Relaxed point defects in Ag2CdGeTe2S2 (C2)

Each is one defect in a periodic cell, named by the atoms that it adds and removes. Nearby atoms may have rearranged, and its site needn't be the most stable one. Unless it was free, the lattice is the bulk crystal's, which may come from another functional.

One S vacancy (Ag12Cd6Ge6S11Te12, charge +2), loosely relaxed in r2SCAN:
47
Lattice="-4.3142 8.94 -5.3735 4.3142 8.94 5.3735 4.8233 0 -10.8644" pbc="T T T"
S 1.04 7.535 -14.286
Ag 2.174 6.254 -12.471
Ag 2.675 11.424 -11.887
Te 0.149 10.414 -11.795
Cd 4.778 14.845 -10.856
Cd 4.818 8.913 -10.772
Te 2.518 7.411 -10.011
Te 2.616 13.249 -9.927
Ag 0.579 9.366 -9.278
S 5.407 10.516 -8.851
S -1.253 7.544 -8.846
Ge 3.571 17.608 -8.17
Ge 3.348 5.886 -8.1
Ge 3.644 11.694 -8.084
S 1.916 10.406 -7.409
S 1.658 4.667 -7.328
Ag -0.115 11.875 -7.309
Ag 6.654 9.16 -7.123
Ag -0.439 6.092 -7.003
Te 4.641 7.295 -6.352
Te -2.176 10.303 -6.251
Te 4.661 13.234 -6.26
Cd 2.319 3.066 -5.368
Cd 2.455 14.828 -5.414
Cd 2.487 8.931 -5.322
Te 0.351 13.011 -4.704
Te 0.325 7.264 -4.607
Te 6.803 10.256 -4.572
Ag 4.928 6.214 -3.852
Ag -1.769 8.99 -3.879
Ag 4.922 12.222 -3.718
S 2.995 4.58 -3.404
S 3.109 10.476 -3.36
Ge 1.192 5.723 -2.684
Ge 1.28 11.616 -2.707
Ge 1.283 17.645 -2.74
S -0.393 10.22 -2.133
S -0.675 4.659 -1.97
S 6.158 7.454 -2.031
Ag 4.093 8.908 -1.662
Te 2.083 13.148 -0.764
Cd -0.398 2.482 -0.706
Te 2.076 7.195 -0.728
Te 4.581 10.213 0.759
Ag 3.306 6.198 1.467
Ag 2.668 11.971 1.753
S 3.797 7.564 3.414

One S vacancy (Ag12Cd6Ge6S11Te12, charge -2), relaxed in r2SCAN:
47
Lattice="-4.3142 8.94 -5.3735 4.3142 8.94 5.3735 4.8233 0 -10.8644" pbc="T T T"
S 1.023 7.508 -14.262
Ag 2.303 12.21 -12.897
Ag 2.326 6.129 -12.531
Te 0.256 10.466 -11.775
Cd 4.697 14.93 -10.941
Cd 4.787 8.856 -10.799
Te 2.603 13.157 -10.124
Cd 5.286 3.394 -9.977
Te 2.591 7.286 -10.027
Ag 0.656 9.214 -9.348
S -1.307 7.576 -8.861
S 5.422 10.457 -8.839
Ge 3.563 5.367 -8.293
Ge 3.623 11.665 -8.199
Ge 3.615 17.753 -8.209
S 1.864 10.453 -7.462
S 1.525 4.591 -7.385
Ag -0.234 11.888 -7.085
Ag -0.398 6.205 -6.978
Ag 6.639 9.03 -7.026
Te 4.555 7.195 -6.408
Te 4.619 13.217 -6.34
Te -2.296 10.235 -6.188
Cd 2.33 3.103 -5.476
Cd 2.514 8.871 -5.468
Cd 2.524 14.937 -5.498
Te 7.22 10.453 -4.717
Te 0.45 13.184 -4.656
Te 0.311 7.308 -4.514
Ag 5.023 6.177 -3.89
Ag 5.028 11.979 -3.824
Ag -1.748 9.056 -3.718
S 3.016 4.552 -3.402
S 3.037 10.413 -3.384
Ge 1.188 5.675 -2.656
Ge 1.261 11.634 -2.703
Ge 1.183 17.618 -2.714
S 6.171 7.58 -2.101
S -0.499 10.436 -1.972
S -0.509 4.484 -1.858
Ag 4.014 8.931 -1.574
Te 2.068 13.2 -0.759
Te 2.121 7.095 -0.645
Te 4.605 10.267 0.783
Ag 2.312 5.364 1.593
Ag 2.63 12.035 1.775
S 3.697 7.391 3.168

One S vacancy (Ag12Cd6Ge6S11Te12, charge +1, atomic moments summing to 0.7 μB), loosely relaxed in r2SCAN:
47
Lattice="-4.3142 8.94 -5.3735 4.3142 8.94 5.3735 4.8233 0 -10.8644" pbc="T T T"
S 1.032 7.549 -14.275
Ag 2.174 6.307 -12.427
Ag 2.662 11.472 -11.885
Te 0.142 10.435 -11.76
Cd 4.748 8.869 -10.759
Cd 4.744 14.873 -10.848
Te 2.551 7.334 -9.945
Te 2.6 13.274 -9.898
Ag 0.609 9.309 -9.281
S -1.278 7.547 -8.851
S 5.4 10.497 -8.857
Ge 3.603 5.562 -8.231
Ge 3.577 17.651 -8.161
Ge 3.644 11.684 -8.088
S 1.913 10.403 -7.409
S 1.672 4.695 -7.337
Ag -0.115 11.875 -7.322
Ag 6.59 9.142 -7.072
Ag -0.4 6.13 -7.012
Te 4.601 7.248 -6.377
Te -2.184 10.298 -6.253
Te 4.673 13.232 -6.267
Cd 2.283 3.114 -5.432
Cd 2.471 14.829 -5.422
Cd 2.538 8.902 -5.341
Te 0.366 13.004 -4.703
Te 0.329 7.282 -4.594
Te 6.822 10.31 -4.562
Ag 4.904 6.261 -3.86
Ag -1.765 8.989 -3.864
Ag 4.904 12.253 -3.693
S 2.988 4.575 -3.409
S 3.098 10.483 -3.355
Ge 1.189 5.719 -2.69
Ge 1.277 11.621 -2.683
Ge 1.263 17.65 -2.743
S -0.408 10.238 -2.108
S -0.688 4.662 -1.991
S 6.169 7.473 -2.031
Ag 4.087 8.901 -1.662
Te 2.066 13.193 -0.765
Cd -0.386 2.513 -0.698
Te 2.062 7.199 -0.733
Te 4.584 10.228 0.757
Ag 3.31 6.192 1.458
Ag 2.644 11.97 1.734
S 3.77 7.578 3.405

One S vacancy (Ag12Cd6Ge6S11Te12, charge -1, atomic moments summing to 0.7 μB), relaxed in r2SCAN:
47
Lattice="-4.3142 8.94 -5.3735 4.3142 8.94 5.3735 4.8233 0 -10.8644" pbc="T T T"
S 1.023 7.456 -14.212
Ag 2.054 11.983 -13.149
Ag 2.304 6.037 -12.451
Te 0.283 10.345 -11.728
Cd 4.739 14.952 -10.945
Cd 4.798 8.955 -10.821
Cd 5.112 3.004 -10.457
Te 2.657 13.116 -10.203
Te 2.682 7.299 -10.008
Ag 0.718 9.169 -9.247
S -1.256 7.556 -8.827
S 5.42 10.511 -8.819
Ge 3.892 5.635 -8.265
Ge 3.615 11.719 -8.193
Ge 3.597 17.673 -8.167
S 1.909 4.606 -7.477
S 1.83 10.54 -7.436
Ag -0.154 6.073 -7.09
Ag 6.657 9.007 -7.117
Ag -0.125 12.117 -6.968
Te 4.553 7.343 -6.28
Te 4.509 13.246 -6.267
Te -2.074 10.196 -6.189
Cd 2.431 3.108 -5.465
Cd 2.42 8.961 -5.419
Cd 2.373 14.948 -5.429
Te 7.078 10.32 -4.689
Te 0.298 7.232 -4.541
Te 0.178 13.323 -4.474
Ag 5.144 6.077 -3.895
Ag -1.752 8.963 -3.675
Ag 5.02 12.04 -3.746
S 3.044 4.572 -3.381
S 2.983 10.492 -3.363
Ge 1.197 11.699 -2.666
Ge 1.245 17.642 -2.7
Ge 1.215 5.682 -2.644
S 6.112 7.562 -2.075
S -0.566 10.484 -1.982
S -0.497 4.446 -1.876
Ag 4.013 9.015 -1.546
Te 2.138 13.262 -0.787
Te 2.101 7.122 -0.619
Te 4.671 10.317 0.806
Ag 1.68 5.195 1.416
Ag 2.616 12.063 1.708
S 3.774 7.463 3.193

One Te vacancy (Ag12Cd6Ge6S12Te11, charge +2), loosely relaxed in r2SCAN:
47
Lattice="-4.3142 8.94 -5.3735 4.3142 8.94 5.3735 4.8233 0 -10.8644" pbc="T T T"
S 1.112 7.521 -14.339
Ag 2.207 6.015 -12.663
Ag 2.593 12.407 -12.512
Cd 4.782 8.942 -10.852
Te 2.678 7.171 -10.112
Te 2.635 13.279 -9.957
S -1.29 7.546 -8.878
S 5.422 10.524 -8.932
S 5.299 4.339 -8.802
Ge 3.336 17.121 -8.791
Ag 0.913 8.634 -8.613
Ge 3.624 5.686 -8.153
Ge 3.649 11.665 -8.168
S 1.834 4.491 -7.457
S 1.84 10.55 -7.398
Ag 6.621 9.167 -7.206
Ag -0.172 6.112 -7.126
Ag -0.167 12.1 -7.076
Te 4.593 7.297 -6.348
Te -2.153 10.285 -6.265
Te 4.647 13.163 -6.282
Cd 2.393 8.898 -5.457
Cd 2.505 14.749 -5.372
Cd 2.001 3.427 -5.165
Te 6.876 10.252 -4.656
Te 0.257 7.233 -4.573
Te 0.274 13.206 -4.572
Ag 5.101 6.386 -3.795
Ag -1.649 9.126 -3.824
Ag 4.846 12.084 -3.754
S 2.96 10.428 -3.43
S 3.083 4.747 -3.335
Ge 1.194 11.63 -2.713
Ge 1.242 17.644 -2.729
Ge 1.203 5.8 -2.603
S -0.55 4.51 -2.011
S -0.63 10.498 -1.987
S 6.222 7.596 -1.865
Ag 4.008 8.911 -1.751
Te 2.2 13.19 -0.874
Te 2.105 7.233 -0.655
Cd -0.026 2.897 -0.059
Cd 0.023 14.81 -0.139
Te 4.654 10.184 0.677
Ag 2.696 11.994 1.587
Ag 2.514 5.863 1.79
S 3.742 7.537 3.316

One Te vacancy (Ag12Cd6Ge6S12Te11, charge +1, atomic moments summing to 0.7 μB), loosely relaxed in r2SCAN:
47
Lattice="-4.3142 8.94 -5.3735 4.3142 8.94 5.3735 4.8233 0 -10.8644" pbc="T T T"
S 1.191 7.527 -14.304
Ag 2.222 5.988 -12.673
Ag 2.593 12.41 -12.514
Cd 4.79 2.879 -10.901
Cd 4.753 8.943 -10.836
Te 2.668 7.153 -10.107
Te 2.659 13.281 -9.96
S -1.299 7.539 -8.88
S 5.416 10.512 -8.914
S 5.313 4.376 -8.8
Ag 0.909 8.629 -8.611
Ge 3.652 11.677 -8.16
Ge 3.63 5.705 -8.131
S 1.83 4.496 -7.465
S 1.844 10.545 -7.399
Ag -0.166 6.122 -7.125
Ag 6.639 9.215 -7.131
Ag -0.159 12.094 -7.058
Te 4.608 7.307 -6.329
Te -2.138 10.285 -6.254
Te 4.596 13.208 -6.278
Cd 2.427 8.908 -5.452
Cd 2.438 14.835 -5.477
Cd 1.952 3.417 -5.186
Te 0.283 7.255 -4.582
Te 6.951 10.282 -4.609
Te 0.278 13.226 -4.565
Ag -1.668 9.119 -3.79
Ag 4.892 12.049 -3.795
Ag 5.005 6.331 -3.742
Ge 7.558 7.893 -3.724
S 2.965 10.445 -3.432
S 3.039 4.697 -3.329
Ge 1.199 11.641 -2.717
Ge 1.248 17.647 -2.716
Ge 1.189 5.801 -2.607
S -0.543 4.502 -1.996
S -0.622 10.505 -1.986
S 6.202 7.632 -1.904
Ag 4.02 8.923 -1.768
Te 2.219 13.18 -0.877
Te 2.089 7.25 -0.663
Cd 0.118 14.868 -0.059
Te 4.631 10.172 0.693
Ag 2.683 11.991 1.605
Ag 2.523 5.897 1.796
S 3.756 7.543 3.339

One Te vacancy (Ag12Cd6Ge6S12Te11, charge -1, atomic moments summing to 0.6 μB), loosely relaxed in r2SCAN:
47
Lattice="-4.3142 8.94 -5.3735 4.3142 8.94 5.3735 4.8233 0 -10.8644" pbc="T T T"
S 1.078 7.492 -14.318
Ge -0.43 8.902 -13.17
Ag 2.191 6.044 -12.649
Ag 2.569 12.288 -12.533
Cd 4.78 2.877 -10.862
Cd 4.769 9.019 -10.865
Cd 4.722 14.907 -10.85
Te 2.645 7.354 -10.241
Te 2.56 13.2 -9.992
S -1.311 7.547 -8.901
S 5.441 10.546 -8.905
S 5.412 4.34 -8.838
Ag 0.859 8.702 -8.689
Ge 3.571 5.664 -8.218
Ge 3.651 11.697 -8.161
S 1.675 4.455 -7.453
S 1.871 10.52 -7.384
Ag 6.556 9.083 -7.169
Ag -0.214 6.155 -7.117
Ag -0.178 12.037 -7.077
Te 4.585 7.262 -6.304
Te -2.146 10.23 -6.251
Te 4.602 13.186 -6.26
Cd 2.457 14.909 -5.569
Cd 2.503 8.914 -5.415
Cd 1.744 3.415 -5.207
Te 0.303 7.276 -4.595
Te 7.086 10.102 -4.641
Te 0.337 13.239 -4.635
Ag 4.93 6.224 -3.777
Ag -1.758 9.001 -3.756
Ag 5.118 11.854 -3.849
S 3.015 10.461 -3.408
S 2.951 4.613 -3.35
Ge 1.234 11.668 -2.751
Ge 1.212 17.617 -2.716
Ge 1.154 5.785 -2.623
S 6.272 7.511 -2.119
S -0.58 10.477 -2.077
S -0.578 4.5 -2
Ag 4.15 8.812 -1.882
Te 2.086 13.268 -0.87
Te 2.095 7.277 -0.728
Te 4.568 10.074 0.668
Ag 2.744 12.023 1.525
Ag 2.552 5.894 1.694
S 3.726 7.483 3.305

One Ag vacancy (Ag11Cd6Ge6S12Te12, charge -1), relaxed in r2SCAN:
47
Lattice="-4.3142 8.94 -5.3735 4.3142 8.94 5.3735 4.8233 0 -10.8644" pbc="T T T"
S 1.118 7.559 -14.28
Ag 2.232 6.079 -12.58
Ag 2.331 11.945 -12.534
Te 0.228 10.239 -11.68
Cd 4.82 14.929 -10.846
Te 2.709 7.257 -10.081
Te 2.677 13.187 -10.058
Ag 0.706 9.051 -9.207
S 5.378 10.463 -8.871
S 5.4 4.491 -8.838
S -1.309 7.489 -8.804
Ge 3.626 5.72 -8.173
Ge 3.636 17.593 -8.185
Ge 3.597 11.656 -8.149
S 1.814 4.581 -7.437
S 1.794 10.496 -7.434
Ag 6.55 9.041 -7.114
Ag -0.405 11.89 -6.994
Ag -0.098 6.239 -6.911
Te 4.495 7.288 -6.27
Te 4.578 13.209 -6.292
Te -2.144 9.984 -6.028
Cd 2.417 2.987 -5.453
Cd 2.434 14.899 -5.452
Cd 2.292 8.916 -5.402
Te 7.012 10.253 -4.658
Te 0.318 13.21 -4.618
Te 0.102 7.387 -4.426
Ag 4.997 6.052 -3.831
Ag 5.022 12.045 -3.791
S 2.976 4.505 -3.41
S 3.012 10.508 -3.427
Ge 1.185 5.724 -2.74
Ge 1.222 11.686 -2.687
Ge 1.241 17.64 -2.7
S -0.536 10.434 -2.17
S 6.139 7.498 -2.087
S -0.545 4.483 -1.971
Ag 4.123 9.055 -1.681
Te 2.145 7.24 -0.827
Te 2.186 13.282 -0.839
Cd 0.002 8.99 -0.108
Cd 0.116 2.89 -0.012
Te 4.592 10.252 0.799
Ag 2.605 6.008 1.62
Ag 2.555 12.049 1.638
S 3.74 7.498 3.321

One Cd vacancy (Ag12Cd5Ge6S12Te12, charge -2), relaxed in r2SCAN:
47
Lattice="-4.3142 8.94 -5.3735 4.3142 8.94 5.3735 4.8233 0 -10.8644" pbc="T T T"
S 1.078 7.469 -14.177
Ag 2.347 6.04 -12.51
Ag 2.187 12.068 -12.535
Te 0.228 10.206 -11.64
Te 2.697 7.248 -9.994
Te 2.69 13.215 -10.034
Ag 0.692 9.045 -9.166
S 5.342 4.494 -8.892
S -1.316 7.458 -8.82
S 5.429 10.484 -8.845
Ge 3.572 17.624 -8.182
Ge 3.691 5.704 -8.107
Ge 3.65 11.691 -8.14
S 1.853 4.54 -7.426
S 1.837 10.528 -7.447
Ag -0.328 11.873 -7.059
Ag -0.16 6.075 -7.038
Ag 6.623 9.118 -7.023
Te 4.568 7.344 -6.242
Te -2.445 10.337 -6.223
Te 4.599 13.205 -6.238
Cd 2.412 2.968 -5.433
Cd 2.415 8.998 -5.433
Cd 2.411 14.832 -5.435
Te 0.262 7.348 -4.621
Te 7.264 10.335 -4.643
Te 0.226 13.205 -4.631
Ag 4.977 6.072 -3.822
Ag -1.797 9.121 -3.848
Ag 5.157 11.887 -3.802
S 2.969 4.535 -3.435
S 2.991 10.533 -3.421
Ge 1.133 5.704 -2.759
Ge 1.175 11.692 -2.73
Ge 1.252 17.625 -2.684
S -0.521 4.498 -1.976
S 6.14 7.458 -2.046
S -0.603 10.484 -2.023
Ag 4.125 9.039 -1.71
Te 2.126 7.248 -0.87
Te 2.132 13.213 -0.83
Cd -0.001 8.928 -0.003
Cd -0.001 14.94 -0.002
Te 4.598 10.198 0.767
Ag 2.475 6.033 1.645
Ag 2.645 12.059 1.67
S 3.747 7.467 3.307

One Cd vacancy (Ag12Cd5Ge6S12Te12, charge -1, atomic moments summing to 0.7 μB), relaxed in r2SCAN:
47
Lattice="-4.3142 8.94 -5.3735 4.3142 8.94 5.3735 4.8233 0 -10.8644" pbc="T T T"
S 1.087 7.481 -14.182
Ag 2.345 6.017 -12.537
Ag 2.205 12.059 -12.547
Te 0.234 10.216 -11.646
Te 2.701 7.253 -10.022
Te 2.693 13.209 -10.04
Ag 0.699 9.042 -9.172
S 5.344 4.493 -8.882
S -1.313 7.471 -8.815
S 5.422 10.481 -8.834
Ge 3.581 17.624 -8.172
Ge 3.696 5.728 -8.123
Ge 3.64 11.694 -8.131
S 1.871 4.543 -7.44
S 1.823 10.525 -7.447
Ag -0.159 6.037 -7.074
Ag -0.334 11.884 -7.058
Ag 6.598 9.105 -7.019
Te 4.572 7.327 -6.205
Te -2.455 10.34 -6.217
Te 4.592 13.216 -6.234
Cd 2.412 2.968 -5.434
Cd 2.414 9.003 -5.433
Cd 2.412 14.853 -5.435
Te 0.257 7.33 -4.656
Te 7.273 10.337 -4.651
Te 0.234 13.216 -4.631
Ag -1.775 9.106 -3.852
Ag 4.981 6.033 -3.789
Ag 5.163 11.893 -3.802
S 2.955 4.537 -3.423
S 3.004 10.53 -3.422
Ge 1.13 5.726 -2.742
Ge 1.186 11.695 -2.735
Ge 1.242 17.625 -2.696
S 6.135 7.472 -2.053
S -0.524 4.496 -1.987
S -0.597 10.482 -2.035
Ag 4.117 9.038 -1.701
Te 2.123 7.251 -0.842
Te 2.132 13.209 -0.824
Cd 0 8.944 -0.003
Cd 0 14.939 -0.001
Te 4.591 10.213 0.773
Ag 2.478 6.011 1.674
Ag 2.623 12.054 1.679
S 3.737 7.481 3.314

One Ge vacancy (Ag12Cd6Ge5S12Te12, charge -4), loosely relaxed in r2SCAN:
47
Lattice="-4.3142 8.94 -5.3735 4.3142 8.94 5.3735 4.8233 0 -10.8644" pbc="T T T"
S 1.041 7.501 -14.23
Ag 2.307 11.999 -12.582
Ag 2.287 6.27 -12.373
Te 0.172 10.312 -11.619
Cd 4.661 14.911 -10.87
Cd 4.648 8.824 -10.821
Cd 4.973 3.147 -10.664
Te 2.571 13.202 -10.012
Te 2.843 7.044 -9.874
Ag 0.954 8.911 -9.349
S 5.406 10.453 -8.856
S 5.51 4.551 -8.765
S -1.28 7.543 -8.795
Ge 3.617 11.662 -8.153
Ge 3.62 17.714 -8.152
S 1.726 4.555 -7.54
S 1.826 10.454 -7.452
Ag -0.187 6.025 -7.098
Ag -0.175 12.024 -7.081
Ag 6.281 8.91 -6.959
Te 4.395 7.036 -6.431
Te 4.665 13.202 -6.292
Te -2.183 10.232 -6.216
Cd 2.268 3.151 -5.642
Cd 2.583 8.826 -5.487
Cd 2.573 14.91 -5.437
Te 7.069 10.309 -4.688
Te 0.272 7.252 -4.598
Te 0.373 13.269 -4.635
Ag 4.948 6.268 -3.925
Ag -1.734 9.014 -3.737
Ag 4.935 11.994 -3.72
S 2.978 4.516 -3.448
S 2.941 10.445 -3.438
Ge 1.208 5.701 -2.719
Ge 1.204 11.683 -2.719
Ge 1.207 17.62 -2.72
S 6.197 7.504 -2.074
S -0.563 4.518 -1.989
S -0.532 10.442 -2.004
Ag 4.153 9.025 -1.707
Te 2.144 7.261 -0.846
Te 2.033 13.262 -0.797
Te 4.599 10.235 0.775
Ag 2.584 6.039 1.653
Ag 2.588 12.019 1.652
S 3.694 7.543 3.353

One Ge vacancy (Ag12Cd6Ge5S12Te12, charge -3, atomic moments summing to 0.7 μB), relaxed in r2SCAN:
47
Lattice="-4.3142 8.94 -5.3735 4.3142 8.94 5.3735 4.8233 0 -10.8644" pbc="T T T"
S 1.053 7.496 -14.231
Ag 2.3 12.017 -12.603
Ag 2.269 6.269 -12.353
Te 0.202 10.296 -11.642
Cd 4.686 14.92 -10.884
Cd 4.698 8.82 -10.841
Cd 4.936 3.15 -10.679
Te 2.588 13.202 -10.03
Te 2.857 7.063 -9.848
Ag 0.933 8.932 -9.337
S 5.407 10.451 -8.852
S 5.453 4.573 -8.762
S -1.283 7.545 -8.777
Ge 3.618 11.674 -8.151
Ge 3.618 17.683 -8.151
S 1.784 4.574 -7.544
S 1.828 10.451 -7.454
Ag -0.187 5.966 -7.113
Ag -0.168 12.01 -7.114
Ag 6.301 8.933 -6.97
Te 4.382 7.06 -6.458
Te 4.648 13.202 -6.27
Te -2.196 10.257 -6.21
Cd 2.299 3.152 -5.626
Cd 2.539 8.819 -5.467
Cd 2.548 14.92 -5.422
Te 7.034 10.292 -4.662
Te 0.258 7.238 -4.61
Te 0.363 13.242 -4.642
Ag 4.964 6.269 -3.949
Ag -1.73 9.021 -3.756
Ag 4.936 12.013 -3.697
S 2.99 4.539 -3.452
S 2.953 10.443 -3.434
Ge 1.207 5.71 -2.72
Ge 1.205 11.671 -2.72
Ge 1.206 17.641 -2.72
S 6.182 7.497 -2.073
S -0.577 4.541 -1.986
S -0.545 10.443 -2.009
Ag 4.146 9.03 -1.686
Te 2.159 7.241 -0.835
Te 2.048 13.24 -0.795
Te 4.609 10.259 0.771
Ag 2.597 5.971 1.67
Ag 2.581 12.01 1.679
S 3.696 7.546 3.337

One interstitial S atom (Ag12Cd6Ge6S13Te12, charge -2), relaxed in r2SCAN:
49
Lattice="-4.3142 8.94 -5.3735 4.3142 8.94 5.3735 4.8233 0 -10.8644" pbc="T T T"
S 1.047 7.437 -14.328
Ag 2.135 11.981 -12.66
Ag 1.926 5.909 -12.468
Te 0.495 9.964 -11.595
Cd 4.646 14.994 -11.069
Cd 4.585 3.242 -10.783
Te 2.549 13.249 -10.238
Te 2.727 7.189 -10.055
S 0.196 5.257 -9.23
S 5.411 10.38 -9.222
Ag 0.492 8.723 -9.035
S 5.575 4.699 -8.916
Ge 3.68 11.638 -8.494
S -1.662 7.685 -8.436
Ge 3.771 5.76 -8.073
Ge 3.658 17.604 -8.149
S 1.837 10.43 -7.724
S 2.409 4.267 -7.198
Ag 6.416 9.459 -7.135
Ag -0.128 11.839 -7.109
Ag 0.225 5.743 -6.829
Te 4.532 12.804 -6.423
Te 4.633 7.441 -6.239
Te -2.397 10.53 -6.102
Cd 2.406 9.074 -5.626
Cd 2.865 2.818 -5.17
Cd 2.536 14.943 -5.125
Te 0.35 7.274 -4.669
Te 0.318 13.217 -4.708
Te 6.897 10.338 -4.528
Ag -1.765 8.958 -3.919
Ag 5.043 6.227 -3.775
S 2.772 10.315 -3.367
Ag 4.802 11.756 -3.362
S 3.129 4.6 -3.333
Ge 1.263 5.743 -2.733
Ge 1.121 11.705 -2.745
S -0.608 4.657 -2.061
S -0.655 10.449 -2.145
S 6.282 7.432 -1.931
Ag 4.378 9.151 -1.658
Te 2.273 7.31 -0.927
Te 2.004 13.341 -0.907
Cd -0.022 8.769 -0.255
Te 4.638 10.562 0.71
Ag 2.833 6.177 1.573
Ag 2.435 12.161 1.605
Ge 5.328 9.038 2.719
S 3.53 7.805 3.342

One interstitial Te atom (Ag12Cd6Ge6S12Te13, charge -2), loosely relaxed in r2SCAN:
49
Lattice="-4.3142 8.94 -5.3735 4.3142 8.94 5.3735 4.8233 0 -10.8644" pbc="T T T"
S 0.914 7.467 -14.408
Ag 2.093 5.728 -12.913
Ag 2.332 12.087 -12.419
Te 0.168 10.372 -11.675
Te 2.849 7.666 -11.005
Cd 4.377 14.89 -10.988
Te 2.422 13.19 -9.878
Ag 0.925 9.025 -9.395
S 5.763 4.653 -8.857
Te 1.908 5.988 -8.848
S -1.315 7.664 -8.794
S 5.455 10.554 -8.822
Ge 3.628 17.708 -8.158
Ge 3.623 11.686 -8.095
S 1.89 10.349 -7.493
Ge 3.928 4.941 -7.433
S 0.806 4.286 -7.064
Ag -0.186 11.807 -7.085
Ag 6.566 9.205 -7.009
Ag -0.924 6.202 -6.83
Te 4.743 7.255 -6.253
Te -2.141 10.101 -6.07
Te 4.639 13.081 -6.113
Cd 2.434 8.686 -5.594
Cd 2.399 3.187 -5.509
Cd 2.645 14.982 -5.41
Te 0.436 13.315 -4.793
Te 7.074 10.436 -4.603
Te 0.243 7.232 -4.536
Ag 4.883 6.292 -3.706
S 2.754 10.33 -3.523
Ag 4.882 11.593 -3.479
S 3.046 4.516 -3.355
Ag -1.77 8.829 -3.425
Ge 1.155 11.747 -2.86
Ge 1.268 5.721 -2.674
Ge 1.179 17.749 -2.736
S -0.576 10.564 -2.086
S 6.21 7.582 -2
S -0.431 4.497 -1.868
Ag 4.299 9.273 -1.741
Te 2.341 7.388 -0.955
Te 1.678 13.146 -0.715
Cd 0.302 9.146 -0.051
Cd 0.237 3.046 0.195
Te 4.569 10.384 0.799
Ag 2.832 6.209 1.458
Ag 2.596 12.173 1.785
S 3.679 7.628 3.307

One interstitial Te atom (Ag12Cd6Ge6S12Te13, charge -1, atomic moments summing to 0.7 μB), relaxed in r2SCAN:
49
Lattice="-4.3142 8.94 -5.3735 4.3142 8.94 5.3735 4.8233 0 -10.8644" pbc="T T T"
S 0.963 7.469 -14.415
Ag 2.031 5.693 -12.915
Ag 2.375 12.19 -12.378
Te 0.283 10.327 -11.65
Te 2.792 7.624 -10.955
Cd 4.457 14.908 -11.014
Te 2.454 13.257 -9.842
Ag 0.837 8.858 -9.351
S 5.771 4.683 -8.847
Te 1.881 5.9 -8.774
S -1.361 7.588 -8.761
S 5.421 10.495 -8.834
Ge 3.6 11.648 -8.13
Ge 3.669 17.692 -8.149
S 1.861 10.326 -7.53
Ge 4.015 5.022 -7.381
S 0.812 4.215 -7.1
Ag -0.144 11.851 -7.118
Ag 6.634 9.293 -6.995
Ag -0.964 6.094 -6.82
Te 4.785 7.329 -6.221
Te -2.145 10.198 -6.133
Te 4.582 13.019 -6.14
Cd 2.427 8.71 -5.59
Cd 2.528 3.246 -5.53
Cd 2.601 14.939 -5.421
Te 0.391 13.3 -4.777
Te 0.243 7.213 -4.587
Te 7.111 10.447 -4.562
Ag 4.878 6.355 -3.678
Ag -1.756 8.903 -3.628
Ag 4.806 11.563 -3.568
S 2.713 10.274 -3.483
S 3.049 4.577 -3.344
Ge 1.134 11.729 -2.855
Ge 1.247 5.756 -2.686
Ge 1.182 17.769 -2.736
S -0.642 10.566 -2.146
S 6.235 7.604 -1.968
S -0.487 4.569 -1.858
Ag 4.29 9.264 -1.697
Te 2.284 7.402 -0.935
Te 1.678 13.049 -0.669
Cd 0.247 9.184 -0.128
Cd 0.226 3.093 0.183
Te 4.669 10.426 0.792
Ag 2.853 6.242 1.459
Ag 2.627 12.037 1.879
S 3.685 7.659 3.304

One interstitial Ag atom (Ag13Cd6Ge6S12Te12, charge +1), loosely relaxed in r2SCAN:
49
Lattice="-4.3142 8.94 -5.3735 4.3142 8.94 5.3735 4.8233 0 -10.8644" pbc="T T T"
S 0.99 7.454 -14.19
Ag 2.328 6.084 -12.476
Ag 2.287 12.003 -12.504
Te 0.267 10.234 -11.62
Te 2.681 7.259 -10.014
Te 2.64 13.157 -10.012
Ag 0.714 9.07 -9.154
S -1.246 7.451 -8.856
S 5.404 4.496 -8.829
S 5.411 10.422 -8.832
Ge 3.627 5.712 -8.146
Ge 3.638 11.626 -8.144
Ge 3.52 17.62 -8.033
S 1.853 4.528 -7.416
S 1.838 10.485 -7.406
Ag -0.157 6.066 -7.058
Ag 0.066 12.289 -7.113
Ag 6.635 9.079 -7.024
Te -2.01 10.327 -6.375
Te 4.59 7.256 -6.277
Te 4.603 13.229 -6.327
Cd 2.417 2.947 -5.438
Cd 2.414 8.878 -5.438
Cd 2.415 14.809 -5.439
Te 0.245 7.253 -4.592
Te 6.84 10.332 -4.493
Te 0.228 13.234 -4.54
Ag 4.986 6.064 -3.812
Ag -1.804 9.071 -3.841
Ag 4.757 12.291 -3.747
S 2.979 4.523 -3.455
S 2.99 10.484 -3.465
Ge 1.314 17.621 -2.838
Ge 1.208 5.707 -2.724
Ge 1.19 11.626 -2.727
S -0.571 4.492 -2.042
S 6.076 7.454 -2.018
S -0.583 10.424 -2.037
Ag 4.116 9.075 -1.715
Te 2.151 7.258 -0.857
Te 2.191 13.156 -0.858
Ag 0.003 0.152 0.001
Cd 0.004 3.044 -0.003
Cd 0.006 8.91 -0.005
Cd 0.002 14.718 -0.007
Te 4.565 10.236 0.75
Ag 2.504 6.09 1.61
Ag 2.54 12 1.634
S 3.84 7.461 3.321
